Relaxed structures: Fm-3m TiN(100) on Fm-3m Ir(110)

6 cells of TiN(100) on 5 of Ir(110), with [01-3] along [1-11]; the film is strained by +1.2% and −4.5% in the plane and +0.8% along its normal. The learned potential PET-MAD placed the film on the substrate, for up to three pairs of terminations. DFT then relaxed up to 6 Å on each side of the interface, with the rest of the substrate held and the rest of the film rigid, and the same atoms of each slab alone.

The interface (45 Ir, 36 N and 36 Ti atoms), relaxed in r2SCAN+rVV10:
117
Lattice="-5.4201 3.8326 0 -2.71 -7.6652 0 0 0 38.4" pbc="T T F"
Ir -8.125 -3.834 7.427
Ir -5.415 -3.834 7.427
Ir -2.705 -3.834 7.427
Ir -5.415 -0.001 7.427
Ir -2.705 -0.001 7.427
Ir -4.061 -5.75 8.626
Ir -6.771 -1.917 8.626
Ir -4.061 -1.917 8.626
Ir -1.351 -1.917 8.626
Ir -4.061 1.916 8.626
Ir -5.418 -3.833 10.024
Ir -2.708 -3.833 10.024
Ir -5.418 0 10.024
Ir -2.708 0 10.024
Ir -5.418 3.832 10.024
Ir -4.065 -5.75 11.404
Ir -6.775 -1.917 11.404
Ir -4.065 -1.917 11.404
Ir -1.355 -1.917 11.404
Ir -4.065 1.916 11.404
Ir -5.42 -3.833 12.725
Ir -2.71 -3.833 12.725
Ir -5.42 0 12.725
Ir -2.71 0 12.725
Ir 0 0 12.725
Ir -4.073 -5.735 14.09
Ir -6.772 -1.907 14.094
Ir -4.065 -1.916 14.095
Ir -1.358 -1.926 14.094
Ir -4.057 1.902 14.09
Ir 0 0 15.335
Ir -5.425 -3.825 15.503
Ir -2.703 -3.817 15.504
Ir -5.427 -0.016 15.504
Ir -2.705 -0.008 15.503
Ir -4.035 -5.721 16.798
Ir -6.794 -1.902 16.812
Ir -4.065 -1.916 16.824
Ir -1.336 -1.93 16.811
Ir -4.095 1.889 16.798
Ir 0 0 17.945
Ir -5.51 -3.922 18.15
Ir -2.62 0.09 18.149
Ir -2.787 -3.758 18.162
Ir -5.343 -0.074 18.161
Ti -4.02 -5.138 20.035
Ti -4.11 1.31 20.033
Ti -2.71 -7.663 20.225
N -6.047 -4.467 20.224
N -3.344 -3.203 20.236
Ti -5.457 -2.498 20.245
Ti -2.674 -1.33 20.246
N -4.786 -0.626 20.236
N -2.083 0.638 20.224
Ti -1.355 -3.83 20.309
N -7.43 -1.926 20.439
N -0.701 -1.903 20.439
N -4.067 -5.113 22.338
N -4.063 1.285 22.338
N -2.71 -7.663 22.421
Ti -6.071 -4.479 22.416
N -1.355 -3.83 22.423
Ti -3.392 -3.209 22.433
N -5.412 -2.554 22.365
N -2.717 -1.275 22.365
Ti -4.738 -0.619 22.433
Ti -2.059 0.651 22.416
Ti -2.039 -5.764 22.454
Ti -0.671 -1.897 22.454
Ti -2.71 -7.663 24.549
Ti -4.066 -5.11 24.525
Ti -1.355 -3.83 24.541
Ti -5.418 -2.555 24.512
Ti -2.712 -1.273 24.512
Ti -4.064 1.282 24.525
N -2.034 -5.747 24.588
N -6.097 -4.471 24.554
N -3.388 -3.192 24.558
N -0.676 -1.913 24.588
N -4.742 -0.636 24.558
N -2.033 0.642 24.553
Ti -2.032 -5.746 26.704
N -4.063 -5.108 26.672
Ti -6.097 -4.468 26.704
N -8.128 -3.831 26.672
Ti -3.387 -3.191 26.704
N -5.418 -2.553 26.672
Ti -0.677 -1.913 26.704
N -2.708 -1.275 26.672
Ti -4.742 -0.636 26.704
N -6.773 0.002 26.672
Ti -2.032 0.642 26.704
N -4.063 1.28 26.672
N -2.033 -5.748 28.815
Ti -4.067 -5.109 28.793
N -6.098 -4.47 28.815
Ti -1.357 -3.832 28.793
N -3.388 -3.193 28.815
Ti -5.422 -2.554 28.793
N -0.678 -1.915 28.815
Ti -2.712 -1.277 28.793
N -4.743 -0.638 28.815
Ti -0.002 0.001 28.793
N -2.033 0.64 28.815
Ti -4.067 1.278 28.793
Ti -2.032 -5.748 30.813
Ti -6.097 -4.471 30.813
Ti -3.387 -3.193 30.813
Ti -0.677 -1.916 30.813
Ti -4.742 -0.638 30.813
Ti -2.032 0.639 30.813
N -2.709 -7.663 31.017
N -4.064 -5.108 31.017
N -1.354 -3.83 31.017
N -5.419 -2.553 31.017
N -2.709 -1.275 31.017
N -4.064 1.28 31.017

The strained slab of Fm-3m TiN(100) alone (36 N and 36 Ti atoms), relaxed in r2SCAN+rVV10:
72
Lattice="-5.4201 3.8326 0 -2.71 -7.6652 0 0 0 24" pbc="T T F"
N -6.095 -4.467 6.613
N -3.385 -3.189 6.613
N -7.45 -1.911 6.613
N -4.74 -0.634 6.613
N -2.03 0.644 6.613
N -6.095 1.921 6.613
Ti -4.062 -5.105 6.794
Ti -8.127 -3.828 6.794
Ti -5.417 -2.55 6.794
Ti -2.707 -1.272 6.794
Ti -6.772 0.005 6.794
Ti -4.062 1.283 6.794
N -4.062 -5.105 8.787
Ti -6.094 -4.466 8.827
N -8.127 -3.827 8.787
Ti -3.384 -3.189 8.826
N -5.417 -2.55 8.787
Ti -7.449 -1.911 8.827
N -2.707 -1.272 8.787
Ti -4.739 -0.633 8.826
N -6.772 0.005 8.787
Ti -2.029 0.644 8.827
N -4.062 1.283 8.787
Ti -6.094 1.921 8.827
Ti -4.062 -5.105 10.887
Ti -8.127 -3.827 10.887
Ti -5.416 -2.55 10.887
Ti -2.707 -1.272 10.887
Ti -6.772 0.005 10.887
Ti -4.062 1.282 10.887
N -6.095 -4.466 10.959
N -3.384 -3.188 10.959
N -7.449 -1.911 10.959
N -4.74 -0.634 10.959
N -2.03 0.644 10.959
N -6.095 1.922 10.959
N -4.061 -5.105 13.05
Ti -6.095 -4.466 13.083
N -8.126 -3.828 13.05
Ti -3.385 -3.188 13.083
N -5.416 -2.55 13.05
Ti -7.45 -1.911 13.083
Ti -0.675 -1.91 13.083
N -2.706 -1.272 13.05
Ti -4.74 -0.633 13.083
N -6.771 0.005 13.05
Ti -2.03 0.644 13.083
N -4.061 1.282 13.05
Ti -2.71 -7.661 15.171
N -2.031 -5.745 15.194
Ti -4.065 -5.106 15.171
N -6.096 -4.468 15.194
Ti -1.355 -3.829 15.171
N -3.386 -3.19 15.194
Ti -5.42 -2.551 15.171
N -0.676 -1.912 15.194
Ti -2.71 -1.274 15.171
N -4.741 -0.635 15.194
N -2.031 0.643 15.194
Ti -4.065 1.281 15.171
Ti -6.095 -4.468 17.191
Ti -3.384 -3.19 17.191
Ti -7.449 -1.913 17.191
Ti -4.739 -0.635 17.191
Ti -2.029 0.642 17.191
Ti -6.095 1.92 17.191
N -4.061 -5.105 17.396
N -8.126 -3.828 17.396
N -5.416 -2.55 17.396
N -2.706 -1.272 17.396
N -6.771 0.005 17.396
N -4.061 1.283 17.396
